Relaxed structures from a DFT study of interstitial H in amorphous Ga-Zn oxide (Ga:Zn = 5:1)

They can include metastable forms and reference structures, such as a clean host or a free molecule. Learned potentials proposed many of the starting structures, and made any amorphous part.

A periodic cell (Ga60HO102Zn12, charge +1), relaxed in HSE06:
175
Lattice="12.8622 0 0 0 12.8622 0 0 0 12.8622" pbc="T T T"
Ga 4.422 1.603 0.106
O 2.66 2.128 0.075
Ga 4.989 7.669 0.053
O 9.545 8.264 0.137
O 10.577 1.119 0.213
O 2.02 5.729 0.328
O 6.666 8.292 0.526
O 7.806 1.164 0.576
O 7.984 5.568 0.595
Ga 2.591 9.856 0.626
O 4.89 5.936 0.66
O 1.136 8.71 0.707
Ga 8.176 7.312 0.971
Ga 9.818 9.931 0.962
O 0.44 0.298 1.103
O 3.893 8.678 1.134
O 5.721 11.036 1.06
O 2.813 11.533 1.344
O 0.376 3.876 1.409
O 10.528 4.749 1.397
Ga 3.38 5.51 1.547
Ga 12.26 5.477 1.493
Ga 11.574 0.706 1.689
Ga 6.637 9.653 1.839
O 4.538 1.045 1.887
O 8.316 10.455 1.883
Zn 12.737 8.565 2.136
Zn 4.558 11.998 2.248
Ga 7.486 1.786 2.255
O 10.976 9.37 2.286
O 3.23 3.801 2.407
Ga 1.566 12.407 2.439
O 10.777 12.158 2.454
O 6.173 3.064 2.57
Ga 1.448 3.183 2.702
O 8.416 7.79 2.711
Ga 10.333 3.533 2.776
O 12.715 6.67 2.826
O 0.567 10.888 2.818
O 8.567 3.174 2.929
O 11.394 2.032 3.001
Ga 4.481 2.526 2.957
O 3.2 6.462 3.102
Zn 4.061 8.226 3.069
Zn 8.976 11.839 3.117
O 1.726 1.453 3.22
O 5.978 5.895 3.332
O 5.904 8.828 3.31
O 7.631 0.327 3.361
Ga 11.675 10.863 3.536
Ga 7.191 4.39 3.573
Ga 9.564 8.763 3.864
Ga 7.011 7.388 4.056
O 5.241 11.735 4.108
O 2.414 12.032 4.147
O 1.087 4.257 4.223
O 10.825 4.452 4.301
O 12.761 9.152 4.309
O 3.174 9.479 4.284
O 9.975 10.533 4.325
Ga 2.213 5.721 4.436
Ga 1.485 10.182 4.396
O 8.159 5.699 4.478
Ga 12.492 7.316 4.627
Ga 2.671 0.864 4.742
O 4.166 1.933 4.726
O 10.624 7.456 4.661
Zn 11.295 1.237 4.842
Ga 6.707 12.544 4.816
O 12.171 12.306 4.903
Ga 5.143 5.542 4.976
O 6.041 3.947 5.051
Ga 9.822 5.86 5.066
O 8.12 8.509 5.103
O 1.481 7.206 5.16
Ga 4.41 10.503 5.175
Ga 12.384 4.259 5.265
O 9.678 0.628 5.673
O 3.477 5.136 5.675
O 5.65 7.096 5.705
O 7.751 11.385 5.776
Ga 5.496 2.544 6.022
O 12.353 5.907 6.026
Zn 9.822 11.586 6.023
O 6.55 1.027 6.091
O 12.365 2.635 6.091
Ga 7.319 9.662 6.244
O 1.68 0.858 6.286
O 5.494 9.557 6.35
O 1.216 10.572 6.34
Ga 0.476 12.301 6.28
Ga 8.353 1.337 6.699
O 8.101 3.117 6.719
O 3.791 11.448 6.7
O 9.955 5.647 6.903
Ga 1.494 7.403 6.979
O 10.603 10.202 7.093
Ga 0.941 2.296 7.175
Ga 4.783 7.88 7.153
O 2.975 8.516 7.184
O 4.798 3.3 7.549
Ga 3.461 4.852 7.549
O 12.693 8.04 7.468
Zn 12.431 9.991 7.585
Ga 2.601 10.258 7.64
Ga 8.976 4.316 7.668
Ga 11.43 6.642 7.663
O 2.151 3.48 7.868
O 7.868 9.125 7.931
O 12.573 12.123 7.918
O 1.985 6.032 8.067
O 4.681 6.166 8.2
Ga 4.938 11.703 8.16
O 8.688 0.575 8.353
Ga 9.62 9.428 8.368
O 4.637 0.511 8.738
O 6.564 11.204 8.746
O 10.104 7.672 8.762
O 0.704 1.675 8.917
O 9.968 3.397 8.93
O 8.022 5.339 8.92
O 5.101 8.578 8.915
O 12.156 5.639 9.038
Ga 4.947 2.277 9.075
O 1.111 9.848 9.118
O 3.533 10.815 9.2
Ga 12.53 0.221 9.447
Ga 6.693 9.448 9.444
Ga 9.521 1.728 9.469
H 1.072 8.935 9.5
Ga 1.883 2.909 9.69
Ga 1.032 5.932 9.651
Ga 8.73 6.875 9.717
Zn 8.049 12.079 9.675
O 9.534 10.634 9.771
O 6.578 2.567 9.855
Ga 5.359 6.846 9.87
Ga 7.075 4.31 10.095
Zn 11.004 4.616 10.077
O 11.122 1.124 10.166
O 3.509 2.33 10.232
O 7.214 7.76 10.184
Zn 3.635 0.261 10.4
Ga 4.035 9.453 10.481
O 1.41 4.402 10.596
O 1.262 7.411 10.655
Ga 1.297 10.929 10.698
O 12.431 11.618 10.672
O 5.792 5.338 10.812
O 8.694 1.238 11.036
O 5.656 10.121 11.038
Ga 10.88 10.605 11.02
O 1.873 12.675 11.036
O 9.822 6.186 11.159
O 4.311 7.717 11.204
O 11.636 8.991 11.226
O 8.057 3.83 11.625
O 2.582 9.992 11.61
O 7.692 11.87 11.632
O 0.343 2.185 11.734
Ga 7.247 2.13 11.811
Ga 11.404 2.08 11.758
O 10.83 3.789 11.756
O 4.888 0.149 11.9
Ga 10.9 7.54 11.941
Ga 6.001 11.533 12.18
Ga 1.161 7.217 12.448
Ga 9.035 0.013 12.495
Ga 1.383 0.894 12.479
Zn 1.443 3.854 12.51
O 5.717 2.836 12.588
Ga 9.426 4.749 12.572
O 10.161 11.282 12.602
Zn 6.207 4.766 12.766
O 12.241 6.592 12.838

A periodic cell (Ga60HO102Zn12, charge +1), relaxed in r2SCAN:
175
Lattice="12.8622 0 0 0 12.8622 0 0 0 12.8622" pbc="T T T"
Ga 4.389 1.572 0.041
O 2.651 2.177 0.136
O 12.257 6.578 0.119
O 9.539 8.271 0.173
O 10.581 1.091 0.28
O 2.096 5.745 0.387
O 7.823 1.161 0.534
O 6.661 8.297 0.494
Ga 2.564 9.906 0.522
O 7.972 5.538 0.606
O 4.934 5.925 0.62
O 1.039 8.815 0.729
Ga 8.135 7.285 0.985
O 3.811 8.642 1.048
Ga 9.824 9.949 1.018
O 5.69 11.032 1.02
O 0.452 0.347 1.095
O 2.813 11.553 1.28
O 10.52 4.723 1.409
O 0.387 3.916 1.478
Ga 3.483 5.511 1.611
Ga 11.602 0.685 1.743
Ga 12.23 5.466 1.67
O 4.563 1.025 1.845
Ga 6.638 9.675 1.81
O 8.308 10.505 1.878
Ga 7.476 1.784 2.21
Zn 12.766 8.55 2.28
O 10.968 9.338 2.321
Zn 4.544 11.986 2.254
O 3.283 3.812 2.429
Ga 1.618 12.474 2.408
O 6.176 3.081 2.523
O 10.776 12.119 2.458
Ga 1.5 3.208 2.726
O 8.427 7.787 2.704
Ga 10.326 3.488 2.785
Ga 4.505 2.493 2.937
O 8.563 3.152 2.926
O 0.565 11.015 2.874
O 11.421 2.018 3.041
O 12.739 6.667 2.961
Zn 4.052 8.263 3.005
O 3.201 6.499 3.128
O 1.75 1.477 3.238
Zn 8.977 11.851 3.177
O 7.634 0.35 3.346
O 5.969 5.877 3.312
O 5.901 8.815 3.257
Ga 7.193 4.385 3.555
Ga 11.692 10.884 3.601
Ga 9.6 8.748 3.864
Ga 7.007 7.392 4.05
O 5.312 11.713 4.067
O 2.556 12.077 4.077
O 3.195 9.524 4.198
O 1.144 4.264 4.253
O 10.838 4.438 4.288
O 12.79 9.18 4.272
Ga 1.523 10.255 4.375
O 9.991 10.529 4.363
O 8.177 5.697 4.452
Ga 2.198 5.791 4.486
O 4.214 1.934 4.727
O 10.636 7.452 4.735
Ga 2.703 0.882 4.769
Ga 12.51 7.386 4.846
Ga 6.718 12.586 4.818
Zn 11.318 1.274 4.899
Ga 5.153 5.536 4.979
O 12.118 12.319 5.03
O 6.073 3.945 5.071
Ga 9.831 5.833 5.078
O 8.136 8.529 5.073
Ga 4.405 10.537 5.146
Ga 12.414 4.213 5.231
O 1.496 7.252 5.267
O 9.654 0.677 5.634
O 3.486 5.179 5.701
O 5.724 7.099 5.668
O 7.806 11.443 5.762
Zn 9.895 11.658 6.029
Ga 5.499 2.561 6.067
O 12.367 2.611 6.096
O 12.381 5.802 6.067
O 6.55 1.025 6.15
Ga 7.349 9.72 6.179
O 1.263 10.639 6.243
O 1.709 0.912 6.312
O 5.536 9.601 6.29
Ga 0.498 12.345 6.363
Ga 8.364 1.319 6.748
O 3.819 11.517 6.661
O 8.116 3.098 6.833
O 9.955 5.633 6.938
O 3.104 8.621 7
Ga 1.536 7.635 7.098
Ga 4.846 7.93 7.087
O 12.549 8.053 7.141
O 10.671 10.31 7.146
Ga 0.939 2.338 7.228
O 4.763 3.307 7.586
Ga 3.451 4.921 7.574
Ga 11.467 6.588 7.606
Zn 12.504 10.033 7.623
Ga 2.621 10.317 7.635
Ga 9.149 4.196 7.742
O 2.074 3.65 7.894
O 7.872 9.111 7.861
O 4.728 6.192 8.145
Ga 4.975 11.756 8.119
O 12.809 12.106 8.075
O 2.027 6.268 8.215
O 8.856 0.49 8.346
Ga 9.601 9.458 8.288
O 1.251 9.501 8.704
O 6.606 11.234 8.7
O 4.558 0.526 8.752
O 10.157 7.727 8.829
O 10.272 3.225 8.876
O 5.142 8.601 8.871
O 0.66 1.799 8.969
O 8.206 5.226 9
Ga 4.879 2.276 9.133
O 12.143 5.796 9.147
O 3.61 10.876 9.184
Ga 9.87 1.523 9.449
Ga 6.734 9.465 9.404
Ga 0.141 0.04 9.715
Ga 1.843 3.032 9.73
Ga 1.03 6.101 9.734
Ga 8.768 6.837 9.745
Zn 8.04 12.122 9.663
O 6.581 2.489 9.837
Ga 5.393 6.849 9.819
O 9.44 10.565 9.783
H 11.028 8.282 10.046
Ga 7.08 4.246 10.057
Zn 11.135 4.535 10.091
O 7.243 7.74 10.133
Zn 3.431 0.094 10.312
O 11.349 0.766 10.339
O 3.446 2.383 10.273
Ga 4.069 9.484 10.422
Ga 0.976 9.565 10.512
O 12.583 10.975 10.603
O 1.403 4.566 10.659
O 5.804 5.31 10.741
O 1.603 0 10.92
O 1.076 7.612 10.868
O 11.345 8.679 10.924
Ga 10.839 10.584 10.949
O 8.881 1.267 11.011
O 5.706 10.104 11.017
O 4.318 7.705 11.138
O 9.813 6.12 11.215
O 2.54 9.918 11.494
O 8.01 3.801 11.64
O 7.639 12 11.597
Ga 7.287 2.062 11.734
O 10.778 3.707 11.731
O 4.71 0.066 11.838
Ga 11.415 2.009 11.795
O 0.326 2.357 11.817
Ga 10.839 7.363 12.134
Ga 5.952 11.557 12.14
Ga 9.075 0.016 12.482
Ga 1.365 0.987 12.459
O 5.725 2.76 12.522
Zn 1.427 3.915 12.572
Ga 9.395 4.671 12.582
O 10.174 11.215 12.555
Zn 6.203 4.694 12.719
Ga 1.184 7.209 12.68
Ga 4.981 7.667 12.861

A periodic cell (Ga60HO102Zn12, charge +1), relaxed in HSE06:
175
Lattice="12.8622 0 0 0 12.8622 0 0 0 12.8622" pbc="T T T"
Ga 4.385 1.57 0.042
Ga 4.987 7.663 0.004
O 2.65 2.175 0.107
O 12.249 6.583 0.117
O 9.547 8.267 0.186
O 10.596 1.065 0.276
O 2.1 5.75 0.366
O 7.846 1.176 0.548
O 6.667 8.292 0.495
Ga 2.569 9.896 0.523
O 7.982 5.545 0.603
O 4.934 5.924 0.624
O 1.052 8.803 0.732
Ga 8.141 7.286 0.99
O 3.826 8.648 1.047
Ga 9.82 9.945 1.02
O 5.712 11.038 1.012
O 0.46 0.343 1.107
O 2.815 11.531 1.3
O 10.527 4.707 1.403
O 0.401 3.937 1.487
Ga 3.473 5.513 1.599
Ga 11.607 0.68 1.746
Ga 12.223 5.467 1.662
O 4.542 1.029 1.843
Ga 6.638 9.668 1.803
O 8.309 10.484 1.889
Ga 7.491 1.782 2.226
Zn 4.557 11.988 2.245
Zn 12.762 8.556 2.274
O 10.97 9.349 2.319
O 3.286 3.813 2.417
Ga 1.623 12.463 2.413
O 10.782 12.119 2.466
O 6.184 3.059 2.557
Ga 1.507 3.22 2.728
O 8.436 7.777 2.708
Ga 10.327 3.491 2.788
Ga 4.503 2.493 2.933
O 8.566 3.156 2.933
O 12.72 6.671 2.948
O 0.566 11.015 2.889
O 11.406 2.013 3.037
Zn 4.048 8.269 3.008
O 3.192 6.502 3.11
O 1.749 1.489 3.233
O 5.907 8.8 3.244
Zn 8.982 11.837 3.174
O 7.642 0.341 3.349
O 5.977 5.867 3.34
Ga 7.199 4.376 3.578
Ga 11.693 10.886 3.603
Ga 9.601 8.745 3.866
Ga 7.016 7.387 4.047
O 5.306 11.722 4.077
O 2.545 12.09 4.084
O 3.194 9.536 4.203
O 1.154 4.274 4.253
O 10.846 4.444 4.283
O 12.8 9.17 4.268
Ga 1.521 10.255 4.382
O 10.002 10.521 4.365
O 8.187 5.693 4.457
Ga 2.222 5.788 4.481
O 4.206 1.943 4.722
O 10.636 7.452 4.732
Ga 2.692 0.898 4.76
Ga 12.511 7.375 4.819
Ga 6.723 12.58 4.817
Zn 11.318 1.27 4.904
Ga 5.188 5.533 5.013
O 12.126 12.319 5.038
O 6.092 3.941 5.095
Ga 9.839 5.835 5.08
O 8.133 8.532 5.064
Ga 12.421 4.223 5.222
Ga 4.399 10.547 5.154
O 1.491 7.23 5.262
O 9.662 0.669 5.654
O 3.507 5.186 5.698
O 5.742 7.098 5.691
O 7.804 11.429 5.752
Zn 9.895 11.645 6.03
O 6.558 1.028 6.136
Ga 5.492 2.549 6.059
O 12.378 2.626 6.088
O 12.368 5.81 6.055
Ga 7.339 9.711 6.174
O 1.264 10.641 6.245
O 1.704 0.921 6.303
O 5.529 9.594 6.279
Ga 0.508 12.345 6.365
Ga 8.366 1.32 6.747
O 3.815 11.5 6.679
O 8.138 3.096 6.825
O 9.96 5.634 6.939
O 3.094 8.605 7.005
Ga 1.531 7.614 7.085
Ga 4.84 7.93 7.088
Ga 0.94 2.344 7.221
O 12.559 8.045 7.157
O 10.671 10.318 7.174
O 4.765 3.291 7.58
Ga 3.455 4.921 7.568
Ga 11.471 6.59 7.603
Zn 12.509 10.03 7.619
Ga 2.618 10.299 7.641
Ga 9.151 4.2 7.737
O 2.085 3.651 7.875
O 7.873 9.117 7.855
Ga 4.957 11.744 8.14
O 12.825 12.121 8.077
O 4.718 6.189 8.15
O 2.021 6.259 8.213
Ga 9.595 9.456 8.296
O 8.836 0.51 8.359
O 1.248 9.516 8.712
O 6.593 11.218 8.69
O 4.564 0.516 8.769
O 10.146 7.727 8.829
O 10.27 3.225 8.865
O 5.137 8.593 8.869
O 0.667 1.821 8.963
O 8.209 5.215 9.004
Ga 4.891 2.267 9.126
O 12.141 5.798 9.144
O 3.605 10.855 9.189
Ga 9.863 1.532 9.45
Ga 6.726 9.454 9.389
Zn 8.027 12.111 9.642
Ga 0.137 0.068 9.705
Ga 1.861 3.049 9.705
Ga 1.024 6.105 9.73
Ga 8.765 6.831 9.739
O 6.58 2.492 9.847
Ga 5.392 6.847 9.817
O 9.434 10.564 9.787
H 11.006 8.281 10.048
Ga 7.08 4.243 10.061
Zn 11.135 4.523 10.078
O 7.239 7.732 10.11
O 3.451 2.387 10.25
Zn 3.419 0.126 10.326
O 11.351 0.788 10.324
Ga 4.077 9.484 10.431
Ga 0.98 9.577 10.514
O 1.398 4.563 10.643
O 12.573 10.963 10.618
O 5.806 5.31 10.733
O 1.583 0.018 10.919
O 1.064 7.615 10.865
O 11.318 8.674 10.921
O 8.911 1.308 11.034
O 5.715 10.11 11.01
Ga 10.832 10.578 10.954
O 4.337 7.712 11.142
O 9.803 6.126 11.215
O 2.543 9.908 11.499
O 7.994 3.81 11.649
O 7.611 12.076 11.576
Ga 7.297 2.065 11.746
O 10.761 3.71 11.722
Ga 11.391 2.012 11.796
O 0.296 2.36 11.849
O 4.688 0.057 11.852
Ga 10.831 7.361 12.13
Ga 5.948 11.564 12.131
Ga 9.074 0.029 12.477
Ga 1.344 0.995 12.463
O 5.729 2.746 12.531
O 10.137 11.207 12.547
Zn 1.424 3.913 12.563
Ga 9.391 4.676 12.575
Zn 6.2 4.695 12.711
Ga 1.174 7.208 12.672

A periodic cell (Ga60HO102Zn12, charge -1), relaxed in r2SCAN:
175
Lattice="12.8622 0 0 0 12.8622 0 0 0 12.8622" pbc="T T T"
Ga 4.425 1.581 0.053
O 2.673 2.121 0.149
O 12.245 6.481 0.099
O 9.6 8.303 0.081
H 0.781 10.785 0.141
O 10.569 1.113 0.299
O 2.158 5.587 0.34
O 6.676 8.365 0.421
Ga 2.189 10.056 0.442
O 7.803 1.165 0.533
O 7.98 5.606 0.534
O 4.949 6.042 0.638
Ga 8.168 7.359 0.883
O 3.811 8.918 0.928
O 1.226 8.443 0.986
Ga 9.882 9.959 0.974
O 5.84 11.15 1.027
O 0.474 0.406 1.184
O 2.89 11.64 1.35
O 10.486 4.67 1.397
O 0.364 3.881 1.519
Ga 3.51 5.525 1.609
Ga 11.602 0.673 1.747
Ga 12.191 5.428 1.673
O 4.698 1.055 1.849
Ga 6.661 9.7 1.77
O 8.366 10.462 1.887
Ga 7.426 1.777 2.209
Zn 4.583 11.987 2.226
Zn 12.727 8.413 2.291
O 10.982 9.316 2.306
O 3.307 3.835 2.449
O 10.782 12.086 2.428
O 6.171 3.121 2.525
Ga 1.666 12.483 2.453
O 8.419 7.782 2.639
Ga 1.522 3.228 2.749
Ga 10.302 3.448 2.778
Zn 3.947 8.396 2.821
Ga 4.508 2.504 2.95
O 8.541 3.123 2.944
O 0.592 11.037 2.922
O 12.655 6.566 3.034
O 11.389 1.984 3.061
O 3.16 6.566 3.079
O 5.858 8.812 3.165
Zn 8.987 11.843 3.155
O 7.642 0.342 3.345
O 1.857 1.509 3.257
O 5.936 5.88 3.31
Ga 7.187 4.399 3.545
Ga 11.702 10.854 3.573
Ga 9.571 8.753 3.815
Ga 6.964 7.42 3.97
O 5.302 11.717 4.068
O 3.179 9.505 4.211
O 2.545 12.083 4.173
O 1.168 4.279 4.279
O 10.814 4.405 4.278
O 12.764 9.162 4.255
O 8.177 5.718 4.394
Ga 1.503 10.21 4.383
O 10 10.522 4.353
Ga 2.183 5.856 4.459
O 4.279 1.947 4.746
O 10.585 7.47 4.737
Ga 2.77 0.899 4.801
Ga 6.721 12.567 4.811
Zn 11.311 1.273 4.922
Ga 12.46 7.416 4.943
Ga 5.155 5.558 4.989
Ga 9.826 5.825 5.043
O 8.079 8.565 4.995
O 12.1 12.319 5.014
O 6.103 3.979 5.09
Ga 4.354 10.568 5.147
Ga 12.409 4.23 5.204
O 1.462 7.265 5.307
O 9.653 0.678 5.671
O 3.478 5.206 5.673
O 5.728 7.121 5.672
O 7.814 11.438 5.761
Zn 9.909 11.643 6.019
Ga 5.578 2.583 6.093
O 12.36 2.625 6.08
O 12.312 5.794 6.07
O 6.548 0.992 6.156
Ga 7.333 9.715 6.175
O 1.24 10.609 6.247
O 1.721 0.94 6.301
O 5.513 9.627 6.276
Ga 0.538 12.347 6.29
O 3.778 11.516 6.677
Ga 8.344 1.268 6.785
O 8.009 3.041 6.906
O 9.901 5.583 6.894
O 3.076 8.625 7.022
Ga 4.822 7.949 7.072
O 12.47 8.056 7.061
Ga 0.92 2.339 7.219
Ga 1.478 7.675 7.155
O 10.637 10.327 7.191
Ga 3.422 4.94 7.547
O 4.782 3.31 7.586
Ga 11.386 6.598 7.614
Ga 9.085 4.184 7.724
Zn 12.464 10.088 7.675
Ga 2.561 10.305 7.668
O 2.093 3.626 7.875
O 7.86 9.122 7.854
O 12.826 12.165 7.991
O 4.704 6.191 8.132
Ga 4.941 11.733 8.128
O 1.991 6.243 8.185
Ga 9.606 9.405 8.324
O 8.85 0.451 8.38
O 10.105 7.656 8.736
O 1.168 9.398 8.703
O 6.579 11.223 8.708
O 4.563 0.519 8.752
O 10.217 3.219 8.848
O 5.119 8.596 8.855
O 0.654 1.793 8.957
O 8.181 5.231 8.996
Ga 4.895 2.27 9.123
O 12.135 5.733 9.078
O 3.565 10.875 9.18
Ga 6.699 9.452 9.401
Ga 9.842 1.529 9.467
Ga 0.116 0.015 9.691
Ga 1.862 2.988 9.708
Ga 1.009 6.012 9.713
Ga 8.778 6.841 9.743
Zn 8.064 12.042 9.661
Ga 5.375 6.848 9.809
O 9.42 10.458 9.848
O 6.585 2.488 9.851
Ga 7.073 4.248 10.06
Zn 11.115 4.524 10.055
O 7.231 7.73 10.12
Zn 3.429 0.115 10.319
O 11.344 0.83 10.324
O 3.471 2.382 10.27
Ga 3.968 9.458 10.43
O 12.521 11.098 10.372
O 1.362 4.479 10.639
Ga 0.738 9.452 10.551
O 5.777 5.298 10.725
O 1.608 0.025 10.903
O 1.091 7.443 10.874
O 8.875 1.296 11.038
O 5.627 10.106 11.005
Ga 10.881 10.563 10.966
O 4.314 7.688 11.121
O 9.874 6.175 11.186
O 11.75 8.904 11.22
O 2.399 9.775 11.387
O 8.03 3.829 11.626
O 7.643 11.991 11.574
O 10.784 3.721 11.705
O 4.74 0.097 11.82
Ga 11.413 2.02 11.808
Ga 7.29 2.101 11.754
O 0.325 2.306 11.889
Ga 10.98 7.459 12.011
Ga 5.947 11.556 12.111
Ga 9.066 0.023 12.476
Ga 1.371 0.916 12.495
O 5.728 2.819 12.532
O 10.179 11.267 12.544
Zn 1.438 3.833 12.584
Ga 9.423 4.725 12.554
Zn 6.185 4.784 12.702
Ga 1.209 7.06 12.678
Ga 4.931 7.801 12.859

A periodic cell (Ga60HO102Zn12, charge -1), relaxed in HSE06:
175
Lattice="12.8622 0 0 0 12.8622 0 0 0 12.8622" pbc="T T T"
Ga 4.936 7.793 0.004
Ga 4.42 1.581 0.053
O 2.67 2.122 0.119
O 12.24 6.492 0.098
O 9.607 8.305 0.089
H 0.792 10.795 0.134
O 10.579 1.094 0.294
O 2.159 5.597 0.325
O 6.681 8.356 0.423
Ga 2.194 10.05 0.448
O 7.82 1.179 0.545
O 7.994 5.617 0.526
O 4.948 6.037 0.641
Ga 8.177 7.362 0.885
O 3.815 8.902 0.933
O 1.224 8.444 0.976
Ga 9.878 9.957 0.977
O 5.849 11.143 1.018
O 0.479 0.401 1.192
O 10.495 4.658 1.387
O 2.894 11.611 1.378
O 0.376 3.903 1.526
Ga 3.501 5.525 1.597
Ga 11.605 0.669 1.747
Ga 12.186 5.433 1.665
O 4.669 1.058 1.846
Ga 6.661 9.691 1.763
O 8.364 10.445 1.893
Ga 7.447 1.776 2.224
Zn 4.597 11.988 2.219
Zn 12.726 8.422 2.284
O 10.981 9.327 2.306
O 3.309 3.834 2.436
O 10.785 12.089 2.436
Ga 1.665 12.469 2.455
O 6.181 3.095 2.563
O 8.428 7.774 2.641
Ga 1.526 3.238 2.749
Ga 10.306 3.453 2.778
Zn 3.947 8.398 2.832
Ga 4.504 2.503 2.945
O 8.547 3.129 2.948
O 0.588 11.033 2.933
O 12.632 6.575 3.022
O 11.376 1.98 3.054
O 3.158 6.56 3.068
O 5.867 8.798 3.155
Zn 8.989 11.829 3.152
O 7.645 0.333 3.347
O 1.851 1.519 3.25
O 5.949 5.87 3.338
Ga 7.194 4.388 3.57
Ga 11.701 10.853 3.572
Ga 9.573 8.749 3.818
Ga 6.974 7.414 3.964
O 5.29 11.728 4.083
O 3.177 9.52 4.217
O 2.524 12.096 4.183
O 1.174 4.288 4.276
O 10.824 4.412 4.27
O 12.772 9.154 4.253
O 8.189 5.711 4.399
Ga 1.499 10.212 4.39
O 10.007 10.514 4.354
Ga 2.209 5.845 4.456
O 4.265 1.953 4.74
O 10.585 7.47 4.738
Ga 2.75 0.915 4.791
Ga 6.723 12.563 4.811
Zn 11.311 1.268 4.922
Ga 12.463 7.403 4.911
Ga 5.186 5.555 5.021
Ga 9.835 5.825 5.046
O 8.075 8.565 4.987
O 12.109 12.318 5.02
O 6.119 3.975 5.115
Ga 12.415 4.238 5.198
Ga 4.346 10.577 5.159
O 1.461 7.24 5.293
O 9.659 0.668 5.686
O 3.497 5.207 5.673
O 5.738 7.12 5.695
O 7.806 11.423 5.751
Zn 9.905 11.629 6.019
O 6.558 0.999 6.14
Ga 5.561 2.568 6.08
O 12.368 2.638 6.072
O 12.303 5.801 6.056
Ga 7.322 9.704 6.169
O 1.713 0.947 6.295
O 5.505 9.62 6.268
O 1.239 10.609 6.251
Ga 0.545 12.345 6.294
O 3.77 11.496 6.698
Ga 8.349 1.273 6.782
O 8.039 3.042 6.9
O 9.911 5.583 6.894
O 3.062 8.608 7.031
Ga 1.476 7.646 7.129
Ga 4.814 7.948 7.075
O 12.486 8.049 7.068
Ga 0.915 2.339 7.216
O 10.638 10.332 7.213
Ga 3.422 4.938 7.544
O 4.783 3.29 7.58
Ga 11.391 6.606 7.61
Ga 9.093 4.189 7.722
Zn 12.47 10.085 7.665
Ga 2.551 10.286 7.682
O 7.862 9.13 7.847
O 2.1 3.623 7.858
O 12.837 12.175 7.994
O 4.693 6.184 8.14
O 1.984 6.232 8.179
Ga 4.923 11.717 8.15
Ga 9.601 9.405 8.329
O 8.832 0.47 8.39
O 10.098 7.657 8.727
O 1.157 9.425 8.721
O 6.568 11.206 8.701
O 4.573 0.506 8.769
O 10.22 3.218 8.839
O 5.117 8.584 8.852
O 0.656 1.808 8.953
O 8.19 5.222 9.002
Ga 4.907 2.259 9.115
O 12.135 5.741 9.075
O 3.562 10.851 9.186
Ga 6.692 9.44 9.389
Ga 9.835 1.537 9.468
Zn 8.052 12.034 9.645
Ga 0.107 0.024 9.691
Ga 1.874 2.998 9.685
Ga 1.007 6.017 9.71
Ga 8.78 6.838 9.736
Ga 5.375 6.846 9.808
O 6.583 2.494 9.859
O 9.419 10.458 9.85
Zn 11.123 4.512 10.038
Ga 7.075 4.248 10.061
O 7.233 7.725 10.099
O 3.475 2.385 10.244
Zn 3.422 0.146 10.335
O 11.344 0.852 10.313
Ga 3.972 9.457 10.444
O 12.508 11.116 10.392
O 1.361 4.475 10.621
Ga 0.735 9.476 10.56
O 5.784 5.301 10.719
O 1.593 0.049 10.903
O 1.082 7.442 10.871
O 5.633 10.109 10.999
Ga 10.874 10.567 10.971
O 8.891 1.326 11.053
O 4.332 7.694 11.125
O 9.873 6.191 11.184
O 11.746 8.914 11.221
O 2.401 9.764 11.395
O 8.018 3.841 11.634
O 7.623 12.044 11.559
O 10.768 3.725 11.692
O 4.724 0.089 11.836
Ga 11.392 2.025 11.808
Ga 7.297 2.109 11.766
O 0.296 2.314 11.921
Ga 10.979 7.468 12.007
Ga 5.945 11.559 12.105
Ga 9.063 0.034 12.472
Ga 1.351 0.929 12.497
O 5.731 2.809 12.54
Ga 9.424 4.735 12.544
O 10.149 11.262 12.541
Zn 1.437 3.836 12.575
Zn 6.189 4.788 12.693
Ga 1.203 7.065 12.67
